Relaxed structures from a DFT study of the reaction N-H* + N-Hf(NH2)3* → (N)2Hf(NH2)2* + NH3 (condensation; following N-H* + HfCl4 → N-HfCl3* + HCl and then N-HfCl3* + NH3 → N-HfCl2(NH2)* + HCl and then N-HfCl2(NH2)* + NH3 → N-HfCl(NH2)2* + HCl and then N-HfCl(NH2)2* + NH3 → N-Hf(NH2)3* + HCl; the grafted Hf is bonded to one NH and one NH2 of the surface) on AlN(10-10), with one NH2 on each top Al and one H on each top N

They can include metastable forms and reference structures, such as a clean host or a free molecule. Learned potentials proposed many of the starting structures, and made any amorphous part.

A slab (Al48Cl2H37HfN61), relaxed in r2SCAN+rVV10 with the first 72 atoms held:
149
Lattice="10.556 0 0 -4.6852 8.7729 0 0 0 30" pbc="T T F"
H 1.182 0.505 6
H 3.92 1.971 6
H 6.657 3.428 6
H -1.161 4.895 6
H 1.577 6.352 6
H 4.315 7.818 6
H 2.739 0.37 6.476
H 5.476 1.83 6.475
H 8.215 3.294 6.476
H 0.396 4.754 6.476
H 3.135 6.218 6.476
H 5.872 7.679 6.476
N 1.778 0.233 6.77
N 4.515 1.695 6.77
N 7.253 3.156 6.77
N -0.566 4.62 6.77
N 2.173 6.081 6.771
N 4.91 7.544 6.77
H 8.093 1.277 7.665
H 0.274 2.738 7.665
H 3.012 4.201 7.665
H 5.75 5.662 7.665
H -2.068 7.125 7.665
H 0.67 8.586 7.665
Al 1.391 0.721 8.49
Al 4.128 2.183 8.49
Al 6.866 3.645 8.49
Al -0.952 5.107 8.49
Al 1.786 6.569 8.49
Al 4.524 8.031 8.49
N 8.298 0.921 8.608
N 0.48 2.384 8.607
N 3.218 3.846 8.607
N 5.956 5.308 8.607
N -1.863 6.77 8.607
N 0.875 8.232 8.607
N 3.023 0.95 9.423
N 5.761 2.412 9.423
N -2.057 3.875 9.423
N 0.681 5.337 9.423
N 3.418 6.799 9.423
N -4.4 8.261 9.423
Al 6.633 0.752 9.457
Al 9.371 2.214 9.457
Al 1.553 3.676 9.457
Al 4.29 5.138 9.457
Al 7.028 6.6 9.457
Al -0.79 8.062 9.457
Al 0.003 0.001 11.213
N 6.924 0.212 11.232
Al 2.741 1.463 11.213
N -0.894 1.674 11.232
Al 5.479 2.925 11.213
N 1.844 3.136 11.232
Al -2.339 4.387 11.213
N 4.581 4.598 11.232
Al 0.398 5.849 11.213
N -3.237 6.06 11.232
Al 3.136 7.311 11.213
N -0.499 7.522 11.232
Al 5.278 0.001 12.131
N 1.648 0.214 12.116
Al 8.016 1.463 12.131
N 4.386 1.676 12.116
Al 0.198 2.925 12.131
N 7.124 3.138 12.116
Al 2.936 4.387 12.131
N -0.694 4.6 12.116
Al 5.673 5.849 12.131
N 2.043 6.062 12.116
Al -2.145 7.311 12.131
N 4.781 7.524 12.116
Al 1.37 0.732 13.907
N 8.295 0.945 13.914
Al 4.109 2.196 13.905
N 0.476 2.407 13.919
Al 6.845 3.658 13.909
N 3.213 3.869 13.919
Al -0.974 5.119 13.907
N 5.951 5.33 13.922
Al 1.767 6.579 13.907
N -1.868 6.793 13.922
Al 4.503 8.042 13.904
N 0.87 8.253 13.921
Al 6.651 0.735 14.812
N 3.021 0.942 14.805
Al -1.173 2.196 14.816
N 5.751 2.406 14.808
Al 1.568 3.657 14.821
N -2.065 3.874 14.813
Al 4.306 5.114 14.828
N 0.67 5.331 14.808
Al 7.041 6.579 14.822
N 3.414 6.79 14.803
Al -0.774 8.04 14.82
N -4.407 8.252 14.803
Al 10.538 0.03 16.575
N 6.936 0.22 16.59
Al 2.727 1.492 16.576
N 9.656 1.679 16.597
Al 5.468 2.947 16.588
N 1.848 3.14 16.604
Al 8.199 4.405 16.597
N 4.583 4.597 16.618
Al 0.389 5.861 16.588
N -3.233 6.068 16.621
Al 3.127 7.333 16.578
N -0.504 7.519 16.623
N 1.653 0.208 17.416
N 4.397 1.646 17.434
N 7.128 3.113 17.434
N -0.688 4.58 17.446
N 2.056 6.04 17.421
N 4.794 7.507 17.428
Al 8.031 1.452 17.543
Al 0.213 2.891 17.534
Al -2.152 7.324 17.508
Al 0.63 8.747 17.517
Al 2.945 4.369 17.559
Al 5.683 5.829 17.56
H 1.419 0.601 18.345
H 4.242 1.892 18.415
H 6.935 3.508 18.369
H -0.753 4.83 18.439
H 1.856 6.394 18.365
H 4.568 7.83 18.377
N 0.505 2.279 19.224
N 0.998 8.255 19.237
N 8.322 0.927 19.268
N 3.163 4.065 19.331
N 5.967 5.235 19.261
N -2.04 7.034 19.385
H 1.974 8.474 19.462
H 9.282 0.931 19.594
H 1.387 2.59 19.619
H 5.105 4.814 19.616
H -2.227 6.061 19.62
H 3.476 3.231 19.81
H -2.82 7.562 19.779
H -0.187 2.493 19.931
H 7.753 1.281 20.027
H 2.542 4.548 19.97
H 6.314 5.826 20.002
Hf -0.221 7.707 20.687
Cl 0.088 5.278 20.795
Cl 3.124 0.929 21.007
N 0.734 7.914 22.462
H 1.197 7.175 22.971
H 0.697 8.737 23.048

A slab (Al48Cl2H37HfN61), relaxed in r2SCAN+rVV10 with the first 72 atoms held:
149
Lattice="10.556 0 0 -4.6852 8.7729 0 0 0 30" pbc="T T F"
H 1.182 0.505 6
H 3.92 1.971 6
H 6.657 3.428 6
H -1.161 4.895 6
H 1.577 6.352 6
H 4.315 7.818 6
H 2.739 0.37 6.476
H 5.476 1.83 6.475
H 8.215 3.294 6.476
H 0.396 4.754 6.476
H 3.135 6.218 6.476
H 5.872 7.679 6.476
N 1.778 0.233 6.77
N 4.515 1.695 6.77
N 7.253 3.156 6.77
N -0.566 4.62 6.77
N 2.173 6.081 6.771
N 4.91 7.544 6.77
H 8.093 1.277 7.665
H 0.274 2.738 7.665
H 3.012 4.201 7.665
H 5.75 5.662 7.665
H -2.068 7.125 7.665
H 0.67 8.586 7.665
Al 1.391 0.721 8.49
Al 4.128 2.183 8.49
Al 6.866 3.645 8.49
Al -0.952 5.107 8.49
Al 1.786 6.569 8.49
Al 4.524 8.031 8.49
N 8.298 0.921 8.608
N 0.48 2.384 8.607
N 3.218 3.846 8.607
N 5.956 5.308 8.607
N -1.863 6.77 8.607
N 0.875 8.232 8.607
N 3.023 0.95 9.423
N 5.761 2.412 9.423
N -2.057 3.875 9.423
N 0.681 5.337 9.423
N 3.418 6.799 9.423
N -4.4 8.261 9.423
Al 6.633 0.752 9.457
Al 9.371 2.214 9.457
Al 1.553 3.676 9.457
Al 4.29 5.138 9.457
Al 7.028 6.6 9.457
Al -0.79 8.062 9.457
Al 0.003 0.001 11.213
N 6.924 0.212 11.232
Al 2.741 1.463 11.213
N -0.894 1.674 11.232
Al 5.479 2.925 11.213
N 1.844 3.136 11.232
Al -2.339 4.387 11.213
N 4.581 4.598 11.232
Al 0.398 5.849 11.213
N -3.237 6.06 11.232
Al 3.136 7.311 11.213
N -0.499 7.522 11.232
Al 5.278 0.001 12.131
N 1.648 0.214 12.116
Al 8.016 1.463 12.131
N 4.386 1.676 12.116
Al 0.198 2.925 12.131
N 7.124 3.138 12.116
Al 2.936 4.387 12.131
N -0.694 4.6 12.116
Al 5.673 5.849 12.131
N 2.043 6.062 12.116
Al -2.145 7.311 12.131
N 4.781 7.524 12.116
Al 1.369 0.733 13.906
N 8.296 0.946 13.915
Al 4.109 2.197 13.904
N 0.475 2.407 13.921
Al 6.847 3.657 13.911
N 3.213 3.869 13.92
Al -0.974 5.118 13.908
N 5.951 5.329 13.923
Al 1.766 6.579 13.908
N -1.869 6.791 13.919
Al 4.502 8.042 13.904
N 0.872 8.253 13.919
Al 6.651 0.736 14.812
N 3.02 0.944 14.801
Al -1.172 2.196 14.823
N 5.751 2.407 14.808
Al 1.568 3.658 14.822
N -2.063 3.874 14.817
Al 4.305 5.115 14.829
N 0.67 5.331 14.809
Al 7.042 6.577 14.822
N 3.413 6.79 14.804
Al -0.775 8.04 14.812
N -4.408 8.251 14.802
Al 10.537 0.025 16.573
N 6.936 0.219 16.589
Al 2.725 1.495 16.57
N 9.657 1.676 16.608
Al 5.469 2.95 16.589
N 1.847 3.143 16.609
Al 8.201 4.403 16.602
N 4.582 4.599 16.62
Al 0.39 5.864 16.589
N -3.231 6.068 16.621
Al 3.126 7.332 16.58
N -0.504 7.519 16.606
N 1.652 0.21 17.407
N 4.391 1.652 17.427
N 7.131 3.108 17.435
N 2.056 6.041 17.427
N 4.796 7.503 17.429
Al 0.214 2.889 17.542
N -0.683 4.581 17.455
Al -2.145 7.329 17.499
Al 0.621 8.752 17.502
Al 8.028 1.446 17.553
Al 2.945 4.37 17.564
Al 5.687 5.826 17.562
H 1.428 0.612 18.333
H 4.248 1.876 18.415
H 6.924 3.512 18.365
H -0.755 4.832 18.447
H 1.837 6.403 18.365
H 4.566 7.828 18.375
N 5.973 5.212 19.25
N 0.935 8.25 19.214
N 8.313 0.905 19.272
N 0.543 2.311 19.25
N 3.141 4.038 19.337
N -1.998 7.061 19.363
H 1.917 8.39 19.474
H 9.256 0.882 19.638
H 1.342 2.817 19.628
H 5.128 4.799 19.642
H -2.062 6.082 19.63
H 3.433 3.192 19.809
H -2.815 7.499 19.788
H -0.2 2.447 19.926
H 7.713 1.208 20.03
H 2.66 4.615 20.017
H 6.432 5.716 19.994
H 2.177 0.827 20.522
Hf -0.265 7.828 20.731
N 3.074 0.601 20.935
Cl -0.048 5.381 21.013
H 3.224 1.252 21.699
Cl 1.056 8.468 22.591

A slab (Al48Cl2H37HfN61), relaxed in r2SCAN+rVV10 with the first 72 atoms held:
149
Lattice="10.556 0 0 -4.6852 8.7729 0 0 0 30" pbc="T T F"
H 1.182 0.505 6
H 3.92 1.971 6
H 6.657 3.428 6
H -1.161 4.895 6
H 1.577 6.352 6
H 4.315 7.818 6
H 2.739 0.37 6.476
H 5.476 1.83 6.475
H 8.215 3.294 6.476
H 0.396 4.754 6.476
H 3.135 6.218 6.476
H 5.872 7.679 6.476
N 1.778 0.233 6.77
N 4.515 1.695 6.77
N 7.253 3.156 6.77
N -0.566 4.62 6.77
N 2.173 6.081 6.771
N 4.91 7.544 6.77
H 8.093 1.277 7.665
H 0.274 2.738 7.665
H 3.012 4.201 7.665
H 5.75 5.662 7.665
H -2.068 7.125 7.665
H 0.67 8.586 7.665
Al 1.391 0.721 8.49
Al 4.128 2.183 8.49
Al 6.866 3.645 8.49
Al -0.952 5.107 8.49
Al 1.786 6.569 8.49
Al 4.524 8.031 8.49
N 8.298 0.921 8.608
N 0.48 2.384 8.607
N 3.218 3.846 8.607
N 5.956 5.308 8.607
N -1.863 6.77 8.607
N 0.875 8.232 8.607
N 3.023 0.95 9.423
N 5.761 2.412 9.423
N -2.057 3.875 9.423
N 0.681 5.337 9.423
N 3.418 6.799 9.423
N -4.4 8.261 9.423
Al 6.633 0.752 9.457
Al 9.371 2.214 9.457
Al 1.553 3.676 9.457
Al 4.29 5.138 9.457
Al 7.028 6.6 9.457
Al -0.79 8.062 9.457
Al 0.003 0.001 11.213
N 6.924 0.212 11.232
Al 2.741 1.463 11.213
N -0.894 1.674 11.232
Al 5.479 2.925 11.213
N 1.844 3.136 11.232
Al -2.339 4.387 11.213
N 4.581 4.598 11.232
Al 0.398 5.849 11.213
N -3.237 6.06 11.232
Al 3.136 7.311 11.213
N -0.499 7.522 11.232
Al 5.278 0.001 12.131
N 1.648 0.214 12.116
Al 8.016 1.463 12.131
N 4.386 1.676 12.116
Al 0.198 2.925 12.131
N 7.124 3.138 12.116
Al 2.936 4.387 12.131
N -0.694 4.6 12.116
Al 5.673 5.849 12.131
N 2.043 6.062 12.116
Al -2.145 7.311 12.131
N 4.781 7.524 12.116
Al 1.369 0.732 13.905
N 8.297 0.946 13.915
Al 4.109 2.197 13.904
N 0.475 2.407 13.921
Al 6.847 3.657 13.91
N 3.213 3.869 13.92
Al -0.973 5.118 13.908
N 5.951 5.328 13.922
Al 1.767 6.579 13.907
N -1.869 6.791 13.919
Al 4.502 8.041 13.904
N 0.872 8.253 13.918
Al 6.652 0.735 14.812
N 3.02 0.943 14.8
Al -1.172 2.195 14.823
N 5.751 2.407 14.808
Al 1.568 3.657 14.822
N -2.063 3.873 14.817
Al 4.306 5.114 14.83
N 0.67 5.33 14.809
Al 7.042 6.576 14.822
N 3.413 6.789 14.803
Al -0.775 8.04 14.812
N -4.407 8.251 14.801
Al 10.538 0.024 16.573
N 6.936 0.218 16.588
Al 2.726 1.494 16.57
N 9.658 1.675 16.607
Al 5.469 2.949 16.589
N 1.848 3.142 16.608
Al 8.201 4.402 16.602
N 4.583 4.598 16.62
Al 0.39 5.863 16.589
N -3.23 6.066 16.62
Al 3.127 7.331 16.58
N -0.504 7.518 16.605
N 1.653 0.208 17.407
N 4.391 1.651 17.427
N 7.131 3.107 17.435
N 2.057 6.04 17.426
N 4.796 7.502 17.427
Al 0.216 2.887 17.542
N -0.683 4.579 17.455
Al -2.144 7.327 17.499
Al 0.622 8.751 17.502
Al 8.029 1.445 17.552
Al 2.946 4.37 17.564
Al 5.688 5.826 17.562
H 1.428 0.611 18.332
H 4.245 1.874 18.414
H 6.927 3.509 18.366
H -0.757 4.829 18.447
H 1.84 6.402 18.364
H 4.566 7.827 18.374
N 0.549 2.307 19.248
N 0.936 8.248 19.214
N 8.319 0.906 19.271
N 3.141 4.045 19.338
N 5.976 5.215 19.25
N -1.994 7.06 19.362
H 1.916 8.392 19.478
H 9.264 0.886 19.631
H 1.359 2.802 19.618
H 5.129 4.813 19.649
H -2.059 6.08 19.629
H 3.462 3.212 19.814
H -2.809 7.498 19.788
H -0.186 2.452 19.931
H 7.721 1.204 20.033
H 2.643 4.61 20.015
H 6.442 5.719 19.989
H 2.177 0.817 20.524
Hf -0.262 7.826 20.734
N 3.073 0.594 20.941
Cl -0.047 5.381 21.022
H 3.218 1.248 21.703
Cl 1.067 8.476 22.586

A slab (Al48Cl2H37HfN61), relaxed in r2SCAN+rVV10 with the first 72 atoms held:
149
Lattice="10.556 0 0 -4.6852 8.7729 0 0 0 30" pbc="T T F"
H 1.182 0.505 6
H 3.92 1.971 6
H 6.657 3.428 6
H -1.161 4.895 6
H 1.577 6.352 6
H 4.315 7.818 6
H 2.739 0.37 6.476
H 5.476 1.83 6.475
H 8.215 3.294 6.476
H 0.396 4.754 6.476
H 3.135 6.218 6.476
H 5.872 7.679 6.476
N 1.778 0.233 6.77
N 4.515 1.695 6.77
N 7.253 3.156 6.77
N -0.566 4.62 6.77
N 2.173 6.081 6.771
N 4.91 7.544 6.77
H 8.093 1.277 7.665
H 0.274 2.738 7.665
H 3.012 4.201 7.665
H 5.75 5.662 7.665
H -2.068 7.125 7.665
H 0.67 8.586 7.665
Al 1.391 0.721 8.49
Al 4.128 2.183 8.49
Al 6.866 3.645 8.49
Al -0.952 5.107 8.49
Al 1.786 6.569 8.49
Al 4.524 8.031 8.49
N 8.298 0.921 8.608
N 0.48 2.384 8.607
N 3.218 3.846 8.607
N 5.956 5.308 8.607
N -1.863 6.77 8.607
N 0.875 8.232 8.607
N 3.023 0.95 9.423
N 5.761 2.412 9.423
N -2.057 3.875 9.423
N 0.681 5.337 9.423
N 3.418 6.799 9.423
N -4.4 8.261 9.423
Al 6.633 0.752 9.457
Al 9.371 2.214 9.457
Al 1.553 3.676 9.457
Al 4.29 5.138 9.457
Al 7.028 6.6 9.457
Al -0.79 8.062 9.457
Al 0.003 0.001 11.213
N 6.924 0.212 11.232
Al 2.741 1.463 11.213
N -0.894 1.674 11.232
Al 5.479 2.925 11.213
N 1.844 3.136 11.232
Al -2.339 4.387 11.213
N 4.581 4.598 11.232
Al 0.398 5.849 11.213
N -3.237 6.06 11.232
Al 3.136 7.311 11.213
N -0.499 7.522 11.232
Al 5.278 0.001 12.131
N 1.648 0.214 12.116
Al 8.016 1.463 12.131
N 4.386 1.676 12.116
Al 0.198 2.925 12.131
N 7.124 3.138 12.116
Al 2.936 4.387 12.131
N -0.694 4.6 12.116
Al 5.673 5.849 12.131
N 2.043 6.062 12.116
Al -2.145 7.311 12.131
N 4.781 7.524 12.116
Al 1.37 0.732 13.907
N 8.295 0.945 13.913
Al 4.108 2.196 13.905
N 0.476 2.406 13.918
Al 6.846 3.657 13.909
N 3.214 3.868 13.919
Al -0.974 5.119 13.907
N 5.951 5.329 13.922
Al 1.767 6.579 13.907
N -1.868 6.792 13.922
Al 4.503 8.042 13.904
N 0.871 8.252 13.92
Al 6.651 0.735 14.812
N 3.021 0.942 14.805
Al -1.172 2.196 14.817
N 5.751 2.406 14.807
Al 1.569 3.656 14.82
N -2.064 3.873 14.813
Al 4.306 5.114 14.828
N 0.67 5.331 14.808
Al 7.042 6.578 14.823
N 3.414 6.789 14.803
Al -0.774 8.04 14.82
N -4.407 8.252 14.803
Al 10.54 0.028 16.576
N 6.936 0.219 16.59
Al 2.728 1.491 16.576
N 9.657 1.678 16.597
Al 5.468 2.947 16.588
N 1.849 3.139 16.604
Al 8.2 4.403 16.597
N 4.584 4.596 16.618
Al 0.389 5.861 16.587
N -3.232 6.067 16.621
Al 3.127 7.332 16.578
N -0.503 7.518 16.622
N 1.654 0.207 17.416
N 4.397 1.645 17.434
N 7.129 3.111 17.433
N -0.687 4.579 17.446
N 2.056 6.039 17.419
N 4.795 7.506 17.428
Al 8.032 1.451 17.543
Al 0.214 2.891 17.534
Al -2.151 7.324 17.509
Al 0.631 8.746 17.516
Al 2.946 4.369 17.558
Al 5.684 5.827 17.56
H 1.42 0.602 18.344
H 4.242 1.891 18.415
H 6.931 3.509 18.367
H -0.753 4.828 18.439
H 1.857 6.394 18.363
H 4.569 7.826 18.377
N 0.509 2.279 19.223
N 0.999 8.254 19.235
N 8.321 0.926 19.268
N 3.16 4.07 19.331
N 5.965 5.228 19.258
N -2.035 7.035 19.385
H 1.976 8.473 19.46
H 9.28 0.918 19.597
H 1.385 2.601 19.622
H 5.101 4.824 19.625
H -2.204 6.06 19.623
H 3.479 3.24 19.813
H -2.82 7.552 19.781
H -0.19 2.477 19.928
H 7.754 1.283 20.027
H 2.534 4.55 19.969
H 6.349 5.796 19.999
Hf -0.216 7.711 20.69
Cl 0.077 5.278 20.807
Cl 3.13 0.932 21.011
N 0.752 7.915 22.458
H 1.207 7.173 22.971
H 0.734 8.745 23.036

A slab (Al48ClH39HfN62), relaxed in r2SCAN+rVV10 with the first 72 atoms held:
151
Lattice="10.556 0 0 -4.6852 8.7729 0 0 0 30" pbc="T T F"
H 1.182 0.505 6
H 3.92 1.971 6
H 6.657 3.428 6
H -1.161 4.895 6
H 1.577 6.352 6
H 4.315 7.818 6
H 2.739 0.37 6.476
H 5.476 1.83 6.475
H 8.215 3.294 6.476
H 0.396 4.754 6.476
H 3.135 6.218 6.476
H 5.872 7.679 6.476
N 1.778 0.233 6.77
N 4.515 1.695 6.77
N 7.253 3.156 6.77
N -0.566 4.62 6.77
N 2.173 6.081 6.771
N 4.91 7.544 6.77
H 8.093 1.277 7.665
H 0.274 2.738 7.665
H 3.012 4.201 7.665
H 5.75 5.662 7.665
H -2.068 7.125 7.665
H 0.67 8.586 7.665
Al 1.391 0.721 8.49
Al 4.128 2.183 8.49
Al 6.866 3.645 8.49
Al -0.952 5.107 8.49
Al 1.786 6.569 8.49
Al 4.524 8.031 8.49
N 8.298 0.921 8.608
N 0.48 2.384 8.607
N 3.218 3.846 8.607
N 5.956 5.308 8.607
N -1.863 6.77 8.607
N 0.875 8.232 8.607
N 3.023 0.95 9.423
N 5.761 2.412 9.423
N -2.057 3.875 9.423
N 0.681 5.337 9.423
N 3.418 6.799 9.423
N -4.4 8.261 9.423
Al 6.633 0.752 9.457
Al 9.371 2.214 9.457
Al 1.553 3.676 9.457
Al 4.29 5.138 9.457
Al 7.028 6.6 9.457
Al -0.79 8.062 9.457
Al 0.003 0.001 11.213
N 6.924 0.212 11.232
Al 2.741 1.463 11.213
N -0.894 1.674 11.232
Al 5.479 2.925 11.213
N 1.844 3.136 11.232
Al -2.339 4.387 11.213
N 4.581 4.598 11.232
Al 0.398 5.849 11.213
N -3.237 6.06 11.232
Al 3.136 7.311 11.213
N -0.499 7.522 11.232
Al 5.278 0.001 12.131
N 1.648 0.214 12.116
Al 8.016 1.463 12.131
N 4.386 1.676 12.116
Al 0.198 2.925 12.131
N 7.124 3.138 12.116
Al 2.936 4.387 12.131
N -0.694 4.6 12.116
Al 5.673 5.849 12.131
N 2.043 6.062 12.116
Al -2.145 7.311 12.131
N 4.781 7.524 12.116
Al 1.369 0.73 13.905
N 8.296 0.945 13.914
Al 4.108 2.195 13.904
N 0.476 2.406 13.917
Al 6.847 3.659 13.907
N 3.214 3.869 13.918
Al -0.973 5.118 13.908
N 5.952 5.33 13.922
Al 1.765 6.58 13.907
N -1.868 6.791 13.924
Al 4.502 8.041 13.905
N 0.871 8.254 13.921
Al 6.652 0.735 14.814
N 3.018 0.938 14.799
Al -1.17 2.194 14.817
N 5.755 2.408 14.801
Al 1.568 3.658 14.817
N -2.065 3.871 14.818
Al 4.304 5.118 14.825
N 0.67 5.332 14.809
Al 7.042 6.575 14.825
N 3.41 6.791 14.805
Al -0.772 8.04 14.823
N -4.406 8.249 14.806
Al 10.536 0.023 16.578
N 6.938 0.221 16.594
Al 2.73 1.488 16.57
N -0.896 1.678 16.598
Al 5.458 2.95 16.575
N 1.851 3.139 16.596
Al -2.348 4.402 16.6
N 4.586 4.607 16.614
Al 0.39 5.863 16.59
N -3.231 6.058 16.627
Al 3.119 7.331 16.582
N -0.496 7.523 16.627
N 1.652 0.2 17.417
N 4.394 1.653 17.408
N 7.121 3.116 17.437
N -0.681 4.57 17.45
N 2.052 6.035 17.429
N 4.785 7.503 17.43
Al 5.315 -0.001 17.534
Al 8.036 1.443 17.544
Al 0.226 2.886 17.531
Al -2.142 7.318 17.51
Al 2.949 4.36 17.552
Al 5.682 5.839 17.558
H 1.461 0.544 18.368
H 4.184 1.991 18.356
H 6.919 3.4 18.398
H -0.712 4.829 18.444
H 1.851 6.36 18.383
H 4.574 7.879 18.366
N 0.55 2.33 19.238
N 8.415 0.955 19.256
N 3.271 3.83 19.27
N 5.903 5.439 19.323
N 1.001 8.359 19.265
N -2.004 6.997 19.369
H 1.524 2.371 19.519
H 1.995 8.426 19.48
H 9.367 1.148 19.559
H 4.186 4.102 19.618
H -1.949 6.006 19.59
H -2.906 7.293 19.741
H 6.734 5.138 19.805
H 7.797 1.139 20.035
H 0.04 2.795 19.981
H 2.588 4.084 19.976
H 5.263 5.796 20.019
H 3.468 1.721 20.431
Hf -0.319 7.877 20.672
N 3.232 0.801 20.795
Cl 0.102 5.337 20.757
H 2.359 0.906 21.3
N 0.502 7.912 22.539
H 0.927 7.127 23.011
H 0.442 8.689 23.182

A slab (Al48ClH39HfN62), relaxed in r2SCAN+rVV10 with the first 72 atoms held:
151
Lattice="10.556 0 0 -4.6852 8.7729 0 0 0 30" pbc="T T F"
H 1.182 0.505 6
H 3.92 1.971 6
H 6.657 3.428 6
H -1.161 4.895 6
H 1.577 6.352 6
H 4.315 7.818 6
H 2.739 0.37 6.476
H 5.476 1.83 6.475
H 8.215 3.294 6.476
H 0.396 4.754 6.476
H 3.135 6.218 6.476
H 5.872 7.679 6.476
N 1.778 0.233 6.77
N 4.515 1.695 6.77
N 7.253 3.156 6.77
N -0.566 4.62 6.77
N 2.173 6.081 6.771
N 4.91 7.544 6.77
H 8.093 1.277 7.665
H 0.274 2.738 7.665
H 3.012 4.201 7.665
H 5.75 5.662 7.665
H -2.068 7.125 7.665
H 0.67 8.586 7.665
Al 1.391 0.721 8.49
Al 4.128 2.183 8.49
Al 6.866 3.645 8.49
Al -0.952 5.107 8.49
Al 1.786 6.569 8.49
Al 4.524 8.031 8.49
N 8.298 0.921 8.608
N 0.48 2.384 8.607
N 3.218 3.846 8.607
N 5.956 5.308 8.607
N -1.863 6.77 8.607
N 0.875 8.232 8.607
N 3.023 0.95 9.423
N 5.761 2.412 9.423
N -2.057 3.875 9.423
N 0.681 5.337 9.423
N 3.418 6.799 9.423
N -4.4 8.261 9.423
Al 6.633 0.752 9.457
Al 9.371 2.214 9.457
Al 1.553 3.676 9.457
Al 4.29 5.138 9.457
Al 7.028 6.6 9.457
Al -0.79 8.062 9.457
Al 0.003 0.001 11.213
N 6.924 0.212 11.232
Al 2.741 1.463 11.213
N -0.894 1.674 11.232
Al 5.479 2.925 11.213
N 1.844 3.136 11.232
Al -2.339 4.387 11.213
N 4.581 4.598 11.232
Al 0.398 5.849 11.213
N -3.237 6.06 11.232
Al 3.136 7.311 11.213
N -0.499 7.522 11.232
Al 5.278 0.001 12.131
N 1.648 0.214 12.116
Al 8.016 1.463 12.131
N 4.386 1.676 12.116
Al 0.198 2.925 12.131
N 7.124 3.138 12.116
Al 2.936 4.387 12.131
N -0.694 4.6 12.116
Al 5.673 5.849 12.131
N 2.043 6.062 12.116
Al -2.145 7.311 12.131
N 4.781 7.524 12.116
Al 1.371 0.733 13.905
N 8.293 0.946 13.922
Al 4.11 2.196 13.902
N 0.474 2.405 13.921
Al 6.848 3.655 13.91
N 3.213 3.869 13.918
Al -0.972 5.119 13.906
N 5.95 5.327 13.918
Al 1.767 6.579 13.909
N -1.869 6.791 13.918
Al 4.501 8.044 13.903
N 0.873 8.252 13.922
Al 6.648 0.73 14.827
N 3.022 0.942 14.796
Al -1.171 2.194 14.825
N 5.754 2.403 14.805
Al 1.567 3.656 14.82
N -2.058 3.873 14.813
Al 4.305 5.117 14.823
N 0.67 5.33 14.81
Al 7.04 6.577 14.814
N 3.414 6.794 14.807
Al -0.774 8.039 14.816
N -4.408 8.253 14.802
Al 10.537 0.023 16.572
N 6.928 0.211 16.619
Al 2.74 1.492 16.566
N 9.654 1.673 16.617
Al 5.46 2.944 16.581
N 1.845 3.135 16.602
Al -2.348 4.411 16.592
N 4.578 4.598 16.609
Al 0.39 5.864 16.59
N 7.316 6.064 16.607
Al 3.13 7.332 16.585
N -0.51 7.515 16.61
N 1.657 0.208 17.397
N 4.399 1.64 17.435
N 7.127 3.128 17.408
N 2.063 6.035 17.415
N 4.8 7.506 17.442
Al 8.011 1.46 17.548
Al 0.222 2.879 17.547
Al 2.943 4.361 17.546
N -0.674 4.572 17.465
Al -2.157 7.316 17.491
Al 5.679 5.819 17.553
Al 0.608 8.736 17.552
H 1.503 0.611 18.332
H 4.235 2.003 18.385
H 6.952 3.49 18.356
H 1.83 6.362 18.361
H 4.594 7.867 18.383
H -0.776 4.835 18.452
N 0.525 2.243 19.245
N 8.222 1.016 19.315
N 3.17 3.811 19.264
N 5.919 5.205 19.252
N -2.096 6.989 19.338
N 0.849 8.136 19.254
H -0.061 1.481 19.566
H 2.559 3.07 19.588
H 5.247 4.507 19.559
H -2.303 6.018 19.562
H 1.816 8.118 19.569
H 7.358 0.867 19.825
H -2.851 7.51 19.782
H 8.722 1.704 19.868
H 0.555 2.918 20.003
H 3.238 4.481 20.02
H 6.129 5.788 20.049
H 2.368 0.851 20.654
Hf -0.344 7.608 20.798
Cl -0.284 5.131 21.041
N 3.029 0.349 21.238
H 3.081 0.84 22.121
N 0.842 7.798 22.445
H 1.139 8.671 22.862
H 1.179 7.044 23.029
